Relaxed surfaces of MnFe3O5 (Cmcm)

Miller indices refer to the conventional cell with roughly a = 2.9 Å, b = 9.9 Å, c = 12.6 Å. A slab's termination, or an adsorbate's site, needn't be the most stable one. Unless it was free, the lattice is the bulk crystal's, which may come from another functional.

A (130) slab (24 Fe, 8 Mn and 40 O atoms), relaxed in r2SCAN+U:
72
Lattice="6.6768 0 0 0 12.5666 0 0 0 23.0308" pbc="T T F"
O 0.857 3.142 5.948
Mn 2.981 3.146 6.154
O 4.719 1.803 6.431
O 4.718 4.48 6.43
Fe 6.675 1.487 6.592
Fe 0 4.796 6.593
Fe 4.001 0.046 6.928
O 1.852 0.608 6.873
O 1.853 5.675 6.874
Fe 4.003 6.238 6.929
O 6.141 6.763 6.96
O 6.138 12.085 6.959
Fe 1.181 7.587 7.419
Fe 1.18 11.262 7.418
O 3.225 7.995 7.56
O 3.224 10.856 7.559
O 0.362 9.424 7.706
Mn 4.885 9.427 7.836
O 2.723 3.142 8.229
Mn 4.838 3.142 8.269
O 0 1.801 8.585
O 0 4.482 8.587
Fe 1.972 1.409 8.725
Fe 1.973 4.877 8.729
Fe 5.889 0.003 9.13
O 3.788 0.613 9.094
O 3.789 5.671 9.096
Fe 5.89 6.281 9.13
O 1.298 6.922 9.275
O 1.296 11.927 9.274
Fe 3.165 7.691 9.574
Fe 3.163 11.161 9.573
O 5.161 8.068 9.746
O 5.158 10.783 9.744
Mn 0.262 9.427 10.022
O 2.371 9.425 10.111
O 4.699 3.142 10.421
Mn 0.13 3.142 10.512
O 1.91 1.785 10.787
O 1.911 4.499 10.789
Fe 3.904 1.408 10.958
Fe 3.907 4.877 10.96
O 5.772 0.64 11.258
O 5.774 5.644 11.259
Fe 1.182 6.287 11.403
O 3.283 6.896 11.438
O 3.28 11.955 11.437
Fe 1.179 12.565 11.402
Fe 5.098 7.691 11.806
Fe 5.095 11.16 11.805
O 0.394 8.085 11.947
O 0.391 10.766 11.945
Mn 2.232 9.425 12.263
O 4.348 9.425 12.304
Mn 2.184 3.144 12.697
O 0.031 3.142 12.826
O 3.844 1.712 12.972
O 3.846 4.574 12.973
Fe 5.888 1.305 13.113
Fe 5.89 4.981 13.115
O 0.929 0.482 13.573
O 0.932 5.803 13.575
Fe 3.069 6.33 13.605
Fe 3.066 12.523 13.604
O 5.22 6.892 13.66
O 5.216 11.959 13.659
Fe 0.396 7.772 13.941
Fe 0.393 11.08 13.939
O 2.353 8.087 14.103
O 2.35 10.765 14.101
Mn 4.089 9.428 14.379
O 6.213 9.426 14.585

A (130) slab with H added as an adsorbate (24 Fe, 1 H, 8 Mn and 40 O atoms, net moment 1 μB), relaxed in r2SCAN+U with the first 20 atoms held:
73
Lattice="6.6768 0 0 0 12.5666 0 0 0 23.0308" pbc="T T F"
O 0.857 3.142 5.948
Mn 2.981 3.146 6.154
O 4.719 1.803 6.431
O 4.718 4.48 6.43
Fe 6.675 1.487 6.592
Fe 0 4.796 6.593
Fe 4.001 0.046 6.928
O 1.852 0.608 6.873
O 1.853 5.675 6.874
Fe 4.003 6.238 6.929
O 6.141 6.763 6.96
O 6.138 12.085 6.959
Fe 1.181 7.587 7.419
Fe 1.18 11.262 7.418
O 3.225 7.995 7.56
O 3.224 10.856 7.559
O 0.362 9.424 7.706
Mn 4.885 9.427 7.836
O 2.723 3.142 8.229
Mn 4.838 3.142 8.269
O 6.671 1.796 8.584
O 0.003 4.483 8.587
Fe 1.968 1.412 8.719
Fe 1.98 4.884 8.728
O 3.779 0.604 9.101
O 3.797 5.679 9.096
Fe 5.897 6.292 9.134
Fe 5.878 12.563 9.129
O 1.31 6.924 9.268
O 1.288 11.92 9.278
Fe 3.18 7.689 9.585
Fe 3.156 11.157 9.578
O 5.157 8.075 9.751
O 5.149 10.779 9.771
Mn 0.262 9.393 10.021
O 2.383 9.428 10.129
O 4.698 3.139 10.412
Mn 0.134 3.158 10.484
O 1.897 1.786 10.772
O 1.925 4.505 10.771
Fe 3.879 1.425 10.952
Fe 3.92 4.888 10.956
O 5.784 5.644 11.246
O 5.743 0.618 11.256
Fe 1.162 0.008 11.376
Fe 1.192 6.299 11.409
O 3.308 6.919 11.463
O 3.255 11.95 11.459
Fe 5.064 11.154 11.814
Fe 5.15 7.697 11.855
O 0.416 8.095 11.879
O 0.376 10.779 11.997
Mn 2.179 9.34 12.271
O 4.356 9.428 12.41
Mn 2.15 3.248 12.71
O 0 3.108 12.774
O 3.825 1.727 12.969
O 3.883 4.562 12.958
Fe 5.84 1.344 13.082
Fe 5.928 4.96 13.09
O 1.049 5.571 13.483
O 0.917 0.54 13.573
Fe 3.1 6.301 13.61
Fe 3.059 12.541 13.6
O 5.28 6.852 13.688
O 5.203 11.989 13.674
Fe 0.389 11.233 13.912
Fe 0.449 7.613 14.056
O 2.393 8.055 14.19
O 2.284 10.808 14.185
Mn 3.903 9.441 14.436
O 6.092 9.582 14.879
H 6.351 9.557 15.808

A (130) slab with H added as an adsorbate (24 Fe, 1 H, 8 Mn and 40 O atoms, net moment 1 μB), relaxed in r2SCAN+U with the first 20 atoms held:
73
Lattice="6.6768 0 0 0 12.5666 0 0 0 23.0308" pbc="T T F"
O 0.857 3.142 5.948
Mn 2.981 3.146 6.154
O 4.719 1.803 6.431
O 4.718 4.48 6.43
Fe 6.675 1.487 6.592
Fe 0 4.796 6.593
Fe 4.001 0.046 6.928
O 1.852 0.608 6.873
O 1.853 5.675 6.874
Fe 4.003 6.238 6.929
O 6.141 6.763 6.96
O 6.138 12.085 6.959
Fe 1.181 7.587 7.419
Fe 1.18 11.262 7.418
O 3.225 7.995 7.56
O 3.224 10.856 7.559
O 0.362 9.424 7.706
Mn 4.885 9.427 7.836
O 2.723 3.142 8.229
Mn 4.838 3.142 8.269
O 0 1.799 8.587
O 6.67 4.48 8.584
Fe 1.975 1.404 8.718
Fe 1.967 4.876 8.726
O 3.793 0.612 9.091
O 3.782 5.667 9.089
Fe 5.884 6.285 9.13
Fe 5.895 12.562 9.131
O 1.292 6.923 9.276
O 1.311 11.934 9.267
Fe 3.159 7.697 9.579
Fe 3.186 11.145 9.585
O 5.152 8.067 9.752
O 5.17 10.784 9.755
Mn 0.27 9.427 10.038
O 2.381 9.426 10.132
O 4.682 3.135 10.417
Mn 0.11 3.128 10.49
O 1.902 1.771 10.797
O 1.89 4.494 10.785
Fe 3.902 1.392 10.941
Fe 3.902 4.884 10.944
O 5.811 0.679 11.249
O 5.768 5.621 11.242
Fe 1.161 6.297 11.402
O 3.271 6.883 11.432
O 3.313 11.959 11.443
Fe 1.204 12.532 11.369
Fe 5.076 7.702 11.813
O 0.438 10.8 11.92
Fe 5.171 11.136 11.853
O 0.363 8.083 11.968
O 4.348 9.43 12.341
Mn 2.201 9.474 12.318
Mn 2.163 3.175 12.623
O 6.676 3.125 12.839
O 3.834 1.7 12.963
O 3.809 4.547 12.95
Fe 5.796 1.334 13.083
Fe 5.859 4.967 13.101
O 0.906 5.766 13.573
Fe 3.03 6.307 13.591
O 5.172 6.827 13.635
O 5.29 12.025 13.643
Fe 3.19 12.422 13.595
O 1.01 0.671 13.727
Fe 0.348 7.727 13.968
O 2.31 8.057 14.111
O 2.441 10.748 14.186
Fe 0.431 10.887 14.161
Mn 4.06 9.312 14.444
H 1.209 1.218 14.495
O 6.103 9.237 14.733

A (130) slab with H added as an adsorbate (24 Fe, 1 H, 8 Mn and 40 O atoms, net moment 1 μB), relaxed in r2SCAN+U with the first 20 atoms held:
73
Lattice="6.6768 0 0 0 12.5666 0 0 0 23.0308" pbc="T T F"
O 0.857 3.142 5.948
Mn 2.981 3.146 6.154
O 4.719 1.803 6.431
O 4.718 4.48 6.43
Fe 6.675 1.487 6.592
Fe 0 4.796 6.593
Fe 4.001 0.046 6.928
O 1.852 0.608 6.873
O 1.853 5.675 6.874
Fe 4.003 6.238 6.929
O 6.141 6.763 6.96
O 6.138 12.085 6.959
Fe 1.181 7.587 7.419
Fe 1.18 11.262 7.418
O 3.225 7.995 7.56
O 3.224 10.856 7.559
O 0.362 9.424 7.706
Mn 4.885 9.427 7.836
O 2.723 3.142 8.229
Mn 4.838 3.142 8.269
O 6.67 1.802 8.577
O 0.001 4.484 8.588
Fe 1.969 1.415 8.722
Fe 1.971 4.873 8.734
Fe 5.869 0.009 9.129
O 3.768 0.605 9.109
O 3.789 5.676 9.095
Fe 5.891 6.283 9.129
O 1.298 6.932 9.276
O 1.286 11.905 9.273
Fe 3.167 7.696 9.574
Fe 3.177 11.161 9.577
O 5.163 8.075 9.74
O 5.168 10.774 9.756
Mn 0.263 9.423 9.996
O 2.366 9.43 10.115
O 4.694 3.142 10.433
Mn 0.115 3.125 10.535
O 1.866 1.778 10.768
O 1.922 4.514 10.793
Fe 3.906 1.398 10.994
Fe 3.922 4.888 10.957
Fe 1.142 0.008 11.317
O 5.74 0.602 11.253
O 5.787 5.67 11.251
Fe 1.191 6.314 11.394
O 3.294 6.91 11.438
O 3.247 11.934 11.455
Fe 5.104 7.724 11.803
Fe 5.116 11.224 11.829
O 0.405 8.128 11.946
O 0.43 10.852 12.051
Mn 2.245 9.491 12.263
O 4.367 9.454 12.316
Mn 2.173 3.204 12.68
O 0.06 3.207 12.839
O 3.656 1.713 12.962
O 3.879 4.596 12.974
Fe 5.909 5.007 13.104
Fe 5.795 1.428 13.25
O 0.956 5.835 13.57
Fe 3.094 6.349 13.595
Fe 3.1 12.48 13.616
O 5.237 6.921 13.656
O 5.215 11.935 13.708
Fe 0.421 7.771 13.931
Fe 0.356 11.028 14.038
O 0.936 0.534 14.119
O 2.374 8.101 14.111
O 2.329 10.767 14.146
Mn 4.092 9.402 14.383
O 6.213 9.398 14.65
H 1.041 0.913 15

A (130) slab with H added as an adsorbate (24 Fe, 1 H, 8 Mn and 40 O atoms, net moment 1 μB), relaxed in r2SCAN+U with the first 20 atoms held:
73
Lattice="6.6768 0 0 0 12.5666 0 0 0 23.0308" pbc="T T F"
O 0.857 3.142 5.948
Mn 2.981 3.146 6.154
O 4.719 1.803 6.431
O 4.718 4.48 6.43
Fe 6.675 1.487 6.592
Fe 0 4.796 6.593
Fe 4.001 0.046 6.928
O 1.852 0.608 6.873
O 1.853 5.675 6.874
Fe 4.003 6.238 6.929
O 6.141 6.763 6.96
O 6.138 12.085 6.959
Fe 1.181 7.587 7.419
Fe 1.18 11.262 7.418
O 3.225 7.995 7.56
O 3.224 10.856 7.559
O 0.362 9.424 7.706
Mn 4.885 9.427 7.836
O 2.723 3.142 8.229
Mn 4.838 3.142 8.269
O 6.666 1.801 8.583
O 0.006 4.482 8.589
Fe 1.959 1.416 8.723
Fe 1.981 4.88 8.73
Fe 5.869 0.007 9.137
O 3.765 0.609 9.105
O 3.803 5.67 9.086
Fe 5.899 6.288 9.123
O 1.307 6.924 9.274
O 1.28 11.914 9.276
Fe 3.174 7.7 9.572
Fe 3.164 11.155 9.574
O 5.168 8.077 9.73
O 5.153 10.776 9.745
Mn 0.259 9.431 10.003
O 2.36 9.428 10.109
O 4.701 3.127 10.444
Mn 0.131 3.17 10.529
O 1.869 1.781 10.783
O 1.939 4.519 10.785
Fe 3.891 1.385 10.967
Fe 3.942 4.894 10.954
O 5.807 5.668 11.233
O 5.712 0.57 11.3
Fe 1.128 0.014 11.35
Fe 1.211 6.321 11.392
O 3.31 6.896 11.426
O 3.226 11.941 11.45
Fe 5.115 7.721 11.799
Fe 5.098 11.199 11.823
O 0.411 8.125 11.936
O 0.409 10.835 12.033
O 4.345 9.428 12.281
Mn 2.232 9.484 12.268
Mn 2.199 3.246 12.672
O 0.109 3.279 12.822
O 3.691 1.707 12.993
O 3.891 4.599 12.97
Fe 5.938 5.045 13.103
Fe 5.708 1.589 13.179
O 1.001 5.856 13.568
Fe 3.128 6.385 13.595
O 5.263 6.901 13.639
Fe 3.112 12.463 13.597
O 5.094 11.693 13.76
O 0.752 0.578 13.946
Fe 0.45 7.775 13.935
Fe 0.306 11.017 14.023
O 2.4 8.145 14.08
O 2.259 10.828 14.167
Mn 4.126 9.545 14.361
O 6.24 9.358 14.662
H 0.997 0.97 14.79

A (130) slab with H added as an adsorbate (24 Fe, 1 H, 8 Mn and 40 O atoms, net moment 1 μB), relaxed in r2SCAN+U with the first 20 atoms held:
73
Lattice="6.6768 0 0 0 12.5666 0 0 0 23.0308" pbc="T T F"
O 0.857 3.142 5.948
Mn 2.981 3.146 6.154
O 4.719 1.803 6.431
O 4.718 4.48 6.43
Fe 6.675 1.487 6.592
Fe 0 4.796 6.593
Fe 4.001 0.046 6.928
O 1.852 0.608 6.873
O 1.853 5.675 6.874
Fe 4.003 6.238 6.929
O 6.141 6.763 6.96
O 6.138 12.085 6.959
Fe 1.181 7.587 7.419
Fe 1.18 11.262 7.418
O 3.225 7.995 7.56
O 3.224 10.856 7.559
O 0.362 9.424 7.706
Mn 4.885 9.427 7.836
O 2.723 3.142 8.229
Mn 4.838 3.142 8.269
O 0.003 1.803 8.584
O 6.674 4.483 8.587
Fe 1.976 1.4 8.733
Fe 1.967 4.87 8.727
Fe 5.897 0.003 9.137
O 3.791 0.607 9.11
O 3.785 5.675 9.097
Fe 5.887 6.284 9.128
O 1.293 6.914 9.272
O 1.305 11.926 9.273
Fe 3.159 7.686 9.557
Fe 3.179 11.169 9.589
O 5.152 8.075 9.743
O 5.157 10.792 9.762
Mn 0.254 9.468 10.009
O 2.377 9.421 10.084
O 4.701 3.156 10.415
Mn 0.13 3.106 10.51
O 1.912 1.774 10.79
O 1.906 4.499 10.794
Fe 3.918 1.414 10.968
Fe 3.901 4.88 10.954
O 5.802 0.672 11.242
O 5.755 5.665 11.267
Fe 1.159 6.28 11.392
O 3.259 6.92 11.434
Fe 1.195 12.532 11.426
O 3.289 11.939 11.49
Fe 5.079 7.713 11.786
O 0.371 8.074 11.944
O 0.436 10.735 11.916
Fe 5.148 11.167 11.859
Mn 2.19 9.37 12.19
O 4.317 9.45 12.34
Mn 2.188 3.14 12.683
O 0.04 3.161 12.835
O 3.867 1.782 12.941
O 3.839 4.603 12.976
Fe 5.943 1.301 13.109
Fe 5.867 4.988 13.115
Fe 3.093 0.043 13.625
O 1.008 0.466 13.581
O 0.902 5.83 13.603
Fe 3.028 6.349 13.578
O 5.176 12.079 13.629
O 5.166 6.935 13.66
Fe 0.374 7.777 13.941
O 2.342 8.16 14.043
Fe 0.338 11.1 14.099
Mn 4.196 9.232 14.402
O 6.219 9.346 14.688
O 2.62 10.89 14.677
H 2.532 11.016 15.627

A (130) slab with H added as an adsorbate (24 Fe, 1 H, 8 Mn and 40 O atoms, net moment 1 μB), relaxed in r2SCAN+U with the first 20 atoms held:
73
Lattice="6.6768 0 0 0 12.5666 0 0 0 23.0308" pbc="T T F"
O 0.857 3.142 5.948
Mn 2.981 3.146 6.154
O 4.719 1.803 6.431
O 4.718 4.48 6.43
Fe 6.675 1.487 6.592
Fe 0 4.796 6.593
Fe 4.001 0.046 6.928
O 1.852 0.608 6.873
O 1.853 5.675 6.874
Fe 4.003 6.238 6.929
O 6.141 6.763 6.96
O 6.138 12.085 6.959
Fe 1.181 7.587 7.419
Fe 1.18 11.262 7.418
O 3.225 7.995 7.56
O 3.224 10.856 7.559
O 0.362 9.424 7.706
Mn 4.885 9.427 7.836
O 2.723 3.142 8.229
Mn 4.838 3.142 8.269
O 0 1.803 8.583
O 0.004 4.485 8.588
Fe 1.973 1.401 8.727
Fe 1.976 4.876 8.726
Fe 5.887 0.003 9.132
O 3.783 0.607 9.105
O 3.795 5.676 9.093
Fe 5.894 6.287 9.125
O 1.301 6.915 9.274
O 1.294 11.921 9.27
Fe 3.16 7.699 9.573
Fe 3.166 11.165 9.587
O 5.164 8.075 9.743
O 5.144 10.793 9.758
Mn 0.264 9.474 10.031
O 2.378 9.424 10.123
O 4.706 3.157 10.407
Mn 0.135 3.116 10.493
O 1.899 1.775 10.779
O 1.919 4.499 10.796
Fe 3.915 4.885 10.946
Fe 3.903 1.42 10.965
O 5.782 0.663 11.24
O 5.775 5.669 11.269
Fe 1.182 6.288 11.394
O 3.283 6.897 11.435
Fe 1.177 12.538 11.411
O 3.263 11.933 11.481
Fe 5.107 7.701 11.776
Fe 5.116 11.171 11.837
O 0.395 10.75 11.902
O 0.406 8.076 11.969
O 4.348 9.431 12.326
Mn 2.21 9.452 12.281
Mn 2.192 3.148 12.671
O 0.046 3.143 12.825
O 3.864 1.81 12.916
O 3.868 4.589 12.97
Fe 5.912 1.318 13.094
Fe 5.878 4.968 13.11
Fe 3.048 0.033 13.632
O 1 0.443 13.572
O 0.907 5.79 13.597
Fe 3.044 6.294 13.587
O 5.106 12.117 13.633
O 5.177 6.954 13.676
Fe 0.421 7.744 13.954
Fe 0.241 11.108 14.048
O 2.373 8.06 14.117
Mn 4.269 9.07 14.375
O 2.593 10.7 14.366
O 6.272 9.333 14.7
H 2.283 10.468 15.25

A (130) slab with H added as an adsorbate (24 Fe, 1 H, 8 Mn and 40 O atoms, net moment 1 μB), relaxed in r2SCAN+U with the first 20 atoms held:
73
Lattice="6.6768 0 0 0 12.5666 0 0 0 23.0308" pbc="T T F"
O 0.857 3.142 5.948
Mn 2.981 3.146 6.154
O 4.719 1.803 6.431
O 4.718 4.48 6.43
Fe 6.675 1.487 6.592
Fe 0 4.796 6.593
Fe 4.001 0.046 6.928
O 1.852 0.608 6.873
O 1.853 5.675 6.874
Fe 4.003 6.238 6.929
O 6.141 6.763 6.96
O 6.138 12.085 6.959
Fe 1.181 7.587 7.419
Fe 1.18 11.262 7.418
O 3.225 7.995 7.56
O 3.224 10.856 7.559
O 0.362 9.424 7.706
Mn 4.885 9.427 7.836
O 2.723 3.142 8.229
Mn 4.838 3.142 8.269
O 0.006 1.797 8.583
O 0.006 4.488 8.581
Fe 1.982 4.877 8.71
Fe 2.008 1.389 8.751
O 3.779 0.568 9.061
O 3.793 5.685 9.087
Fe 5.898 6.287 9.124
Fe 5.888 0.011 9.151
O 1.303 6.936 9.276
O 1.299 11.917 9.291
Fe 3.174 7.701 9.575
Fe 3.187 11.197 9.584
O 5.17 8.067 9.758
O 5.172 10.779 9.771
Mn 0.286 9.454 10.016
O 2.395 9.432 10.122
Mn 0.104 3.078 10.387
O 4.737 3.194 10.396
O 1.82 1.821 10.831
O 1.905 4.526 10.754
Fe 3.938 4.879 10.926
Fe 3.932 1.452 11.011
O 5.854 0.58 11.318
O 5.772 5.658 11.27
Fe 1.189 6.307 11.377
Fe 1.241 12.542 11.428
O 3.298 6.879 11.452
O 3.307 11.968 11.522
Fe 5.117 7.686 11.805
Fe 5.13 11.17 11.816
O 0.407 8.069 11.975
O 0.438 10.731 11.98
Mn 2.269 9.406 12.264
O 4.38 9.41 12.327
Mn 1.971 3.294 12.49
O 6.647 3.124 12.895
O 3.799 4.444 12.965
Fe 6.065 1.209 13.144
Fe 5.908 4.973 13.109
O 4.064 1.736 13.322
H 4.036 2.705 13.476
O 0.97 5.745 13.535
O 1.057 0.405 13.646
Fe 3.088 6.264 13.6
O 5.23 6.819 13.675
O 5.279 11.924 13.703
Fe 3.143 12.448 13.698
Fe 0.431 7.724 13.949
Fe 0.44 11.004 13.966
O 2.378 8.013 14.125
O 2.396 10.684 14.148
Mn 4.116 9.348 14.396
O 6.243 9.356 14.609

A (130) slab with H added as an adsorbate (24 Fe, 1 H, 8 Mn and 40 O atoms, net moment 1 μB), relaxed in r2SCAN+U with the first 20 atoms held:
73
Lattice="6.6768 0 0 0 12.5666 0 0 0 23.0308" pbc="T T F"
O 0.857 3.142 5.948
Mn 2.981 3.146 6.154
O 4.719 1.803 6.431
O 4.718 4.48 6.43
Fe 6.675 1.487 6.592
Fe 0 4.796 6.593
Fe 4.001 0.046 6.928
O 1.852 0.608 6.873
O 1.853 5.675 6.874
Fe 4.003 6.238 6.929
O 6.141 6.763 6.96
O 6.138 12.085 6.959
Fe 1.181 7.587 7.419
Fe 1.18 11.262 7.418
O 3.225 7.995 7.56
O 3.224 10.856 7.559
O 0.362 9.424 7.706
Mn 4.885 9.427 7.836
O 2.723 3.142 8.229
Mn 4.838 3.142 8.269
O 6.672 1.802 8.58
O 0 4.48 8.588
Fe 1.971 1.403 8.73
Fe 1.975 4.873 8.724
O 3.78 0.61 9.094
O 3.795 5.671 9.09
Fe 5.901 6.288 9.126
Fe 5.894 12.559 9.138
O 1.309 6.921 9.274
O 1.297 11.915 9.281
Fe 3.178 7.693 9.575
Fe 3.171 11.165 9.587
O 5.172 8.069 9.747
O 5.148 10.774 9.75
Mn 0.272 9.45 10.032
O 2.385 9.426 10.122
O 4.687 3.141 10.41
Mn 0.091 3.085 10.461
O 1.885 1.783 10.775
O 1.917 4.507 10.78
Fe 3.943 1.383 10.948
Fe 3.934 4.89 10.943
O 5.75 0.607 11.234
O 5.785 5.658 11.243
Fe 1.2 6.303 11.388
O 3.306 6.885 11.447
Fe 1.2 12.554 11.435
O 3.295 12.002 11.484
Fe 5.126 7.706 11.808
Fe 5.135 11.199 11.82
O 0.424 8.08 11.962
O 0.411 10.756 11.964
Mn 2.278 9.393 12.275
O 4.388 9.429 12.308
Mn 2.002 3.241 12.555
O 6.652 3.171 12.813
O 3.699 1.895 12.962
O 3.89 4.521 12.97
Fe 5.925 5.005 13.099
Fe 6.115 1.266 13.247
H 4.11 2.751 13.216
O 0.981 5.754 13.542
Fe 3.107 6.268 13.614
O 1.172 0.302 13.671
O 5.256 6.873 13.665
O 5.206 11.988 13.696
Fe 3.169 12.44 13.692
Fe 0.442 7.742 13.956
Fe 0.478 11.003 13.967
O 2.383 7.984 14.147
O 2.4 10.582 14.12
Mn 4.116 9.337 14.394
O 6.244 9.38 14.601

A (130) slab with H added as an adsorbate (24 Fe, 1 H, 8 Mn and 40 O atoms, net moment 1 μB), relaxed in r2SCAN+U with the first 20 atoms held:
73
Lattice="6.6768 0 0 0 12.5666 0 0 0 23.0308" pbc="T T F"
O 0.857 3.142 5.948
Mn 2.981 3.146 6.154
O 4.719 1.803 6.431
O 4.718 4.48 6.43
Fe 6.675 1.487 6.592
Fe 0 4.796 6.593
Fe 4.001 0.046 6.928
O 1.852 0.608 6.873
O 1.853 5.675 6.874
Fe 4.003 6.238 6.929
O 6.141 6.763 6.96
O 6.138 12.085 6.959
Fe 1.181 7.587 7.419
Fe 1.18 11.262 7.418
O 3.225 7.995 7.56
O 3.224 10.856 7.559
O 0.362 9.424 7.706
Mn 4.885 9.427 7.836
O 2.723 3.142 8.229
Mn 4.838 3.142 8.269
O 6.669 1.799 8.586
O 0.007 4.488 8.591
Fe 1.968 1.414 8.718
Fe 1.983 4.885 8.727
Fe 5.873 0.006 9.138
O 3.775 0.604 9.107
O 3.804 5.676 9.097
Fe 5.9 6.302 9.141
O 1.314 6.925 9.275
O 1.279 11.914 9.278
Fe 3.206 7.697 9.588
O 5.181 8.111 9.647
Fe 3.152 11.165 9.577
O 5.142 10.797 9.796
Mn 0.235 9.41 9.99
O 2.356 9.431 10.11
O 4.698 3.137 10.421
Mn 0.134 3.162 10.49
O 1.889 1.781 10.768
O 1.947 4.478 10.786
Fe 3.869 1.432 10.963
Fe 3.945 4.909 10.954
O 5.742 0.628 11.279
O 5.83 5.583 11.258
Fe 1.152 0.008 11.376
Fe 1.213 6.273 11.368
O 3.276 6.904 11.454
O 3.241 11.964 11.471
Fe 5.141 7.727 11.85
Fe 5.049 11.156 11.836
O 0.498 8.064 12.047
O 0.374 10.772 12
Mn 2.207 9.397 12.23
O 4.281 9.502 12.464
Mn 2.172 3.273 12.711
O 0.037 3.127 12.835
O 3.839 1.735 12.98
O 3.885 4.577 12.975
Fe 5.852 1.349 13.101
Fe 5.912 4.951 13.109
O 1.063 5.671 13.523
O 0.921 0.531 13.572
Fe 3.196 6.353 13.625
Fe 3.054 12.561 13.613
O 5.212 11.98 13.719
O 5.36 6.767 13.871
Fe 0.481 7.538 13.928
Fe 0.397 11.226 13.91
O 2.281 10.832 14.246
O 2.347 8.025 14.287
Mn 3.88 9.485 14.452
O 6.194 9.448 14.8
H 6.497 9.431 15.717

A (130) slab with H added as an adsorbate (24 Fe, 1 H, 8 Mn and 40 O atoms, net moment 1 μB), relaxed in r2SCAN+U with the first 20 atoms held:
73
Lattice="6.6768 0 0 0 12.5666 0 0 0 23.0308" pbc="T T F"
O 0.857 3.142 5.948
Mn 2.981 3.146 6.154
O 4.719 1.803 6.431
O 4.718 4.48 6.43
Fe 6.675 1.487 6.592
Fe 0 4.796 6.593
Fe 4.001 0.046 6.928
O 1.852 0.608 6.873
O 1.853 5.675 6.874
Fe 4.003 6.238 6.929
O 6.141 6.763 6.96
O 6.138 12.085 6.959
Fe 1.181 7.587 7.419
Fe 1.18 11.262 7.418
O 3.225 7.995 7.56
O 3.224 10.856 7.559
O 0.362 9.424 7.706
Mn 4.885 9.427 7.836
O 2.723 3.142 8.229
Mn 4.838 3.142 8.269
O 0.008 1.8 8.589
O 6.665 4.485 8.585
Fe 1.981 1.41 8.724
Fe 1.959 4.874 8.731
O 3.805 0.605 9.092
O 3.76 5.686 9.109
Fe 5.867 6.29 9.134
Fe 5.904 12.561 9.122
O 1.269 6.943 9.278
O 1.312 11.932 9.272
Fe 3.146 7.688 9.574
Fe 3.179 11.159 9.573
O 5.129 8.094 9.736
O 5.177 10.778 9.755
Mn 0.255 9.385 9.999
O 2.359 9.434 10.104
O 4.713 3.155 10.434
Mn 0.143 3.134 10.531
O 1.958 1.773 10.777
O 1.89 4.496 10.77
Fe 3.942 1.405 10.95
Fe 3.905 4.896 10.974
O 5.804 0.6 11.242
O 5.677 5.768 11.268
Fe 1.109 6.239 11.403
O 3.309 11.953 11.447
Fe 1.223 12.556 11.369
O 3.205 6.945 11.472
Fe 5.057 7.67 11.811
Fe 5.121 11.151 11.809
O 0.375 8.083 11.971
O 0.439 10.755 11.975
Mn 2.219 9.365 12.229
O 4.343 9.455 12.329
Mn 2.199 3.088 12.694
O 0.116 3.004 12.77
O 3.916 1.686 12.976
O 3.766 4.561 12.98
Fe 5.939 1.293 13.087
Fe 5.799 4.805 13.207
O 1.035 0.494 13.557
O 0.853 5.773 13.591
Fe 3.017 6.299 13.61
Fe 3.169 12.482 13.607
O 5.314 11.955 13.673
O 5.081 7.232 13.797
Fe 0.355 7.618 13.899
Fe 0.505 11.199 13.898
O 2.253 8.038 14.171
O 2.396 10.75 14.164
Mn 3.992 9.203 14.355
O 6.327 9.501 14.831
H 6.664 9.476 15.734

A (130) slab with H added as an adsorbate (24 Fe, 1 H, 8 Mn and 40 O atoms, net moment 1 μB), relaxed in r2SCAN+U with the first 20 atoms held:
73
Lattice="6.6768 0 0 0 12.5666 0 0 0 23.0308" pbc="T T F"
O 0.857 3.142 5.948
Mn 2.981 3.146 6.154
O 4.719 1.803 6.431
O 4.718 4.48 6.43
Fe 6.675 1.487 6.592
Fe 0 4.796 6.593
Fe 4.001 0.046 6.928
O 1.852 0.608 6.873
O 1.853 5.675 6.874
Fe 4.003 6.238 6.929
O 6.141 6.763 6.96
O 6.138 12.085 6.959
Fe 1.181 7.587 7.419
Fe 1.18 11.262 7.418
O 3.225 7.995 7.56
O 3.224 10.856 7.559
O 0.362 9.424 7.706
Mn 4.885 9.427 7.836
O 2.723 3.142 8.229
Mn 4.838 3.142 8.269
O 6.675 1.797 8.588
O 0.004 4.481 8.591
Fe 1.973 1.401 8.725
Fe 1.978 4.874 8.727
O 3.781 0.605 9.108
O 3.798 5.673 9.1
Fe 5.898 6.281 9.125
Fe 5.882 12.559 9.132
O 1.308 6.905 9.276
O 1.287 11.907 9.276
Fe 3.162 7.688 9.577
O 5.156 10.752 9.635
Fe 3.183 11.163 9.586
O 5.168 8.058 9.774
Mn 0.258 9.524 10.026
O 2.377 9.417 10.114
O 4.701 3.144 10.419
Mn 0.129 3.107 10.49
O 1.901 1.794 10.778
O 1.921 4.494 10.801
Fe 3.905 1.379 10.97
Fe 3.916 4.867 10.953
O 5.776 0.673 11.264
O 5.784 5.666 11.289
Fe 1.193 6.282 11.388
Fe 1.156 12.564 11.396
O 3.292 6.871 11.458
O 3.194 11.937 11.477
Fe 5.125 7.682 11.765
Fe 5.071 11.105 11.807
O 0.441 8.073 11.996
O 0.445 10.751 11.991
Mn 2.259 9.491 12.255
O 4.314 9.326 12.413
Mn 2.187 3.098 12.665
O 0.044 3.152 12.85
O 3.844 1.751 12.946
O 3.892 4.566 12.985
Fe 5.89 1.325 13.114
Fe 5.898 4.958 13.122
O 0.971 0.462 13.548
O 0.947 5.798 13.603
Fe 3.048 6.255 13.595
Fe 3.085 12.534 13.627
O 5.228 6.924 13.725
O 5.168 12.119 13.83
Fe 0.5 7.735 13.945
Fe 0.177 11.146 13.914
O 2.447 8.054 14.255
O 2.141 10.797 14.291
Mn 4.41 8.804 14.397
O 6.328 9.369 14.645
H 2.243 10.067 14.914
